Relaxed crystal structures

TiO2 (P-3m1), relaxed in HSE06:
{"group": "P-3m1", "cell": {"a": 2.966, "c": 5.529}, "sites": [["Ti", "1a", 0, 0, 0], ["O", "2d", "1/3", "2/3", 0.171]]}

Cd2Ti3O8 (C2/m), relaxed in HSE06:
{"group": "C2/m", "cell": {"a": 10.987, "b": 6.033, "c": 5.05, "beta": 111.34}, "sites": [["Cd", "4i", 0.2797, 0, 0.8382], ["Ti", "2a", 0, 0, 0], ["Ti", "4h", 0, 0.2664, 0.5], ["O", "4i", 0.0992, 0, 0.4077], ["O", "4i", 0.3975, 0, 0.5519], ["O", "8j", 0.1048, 0.2214, 0.8965]]}
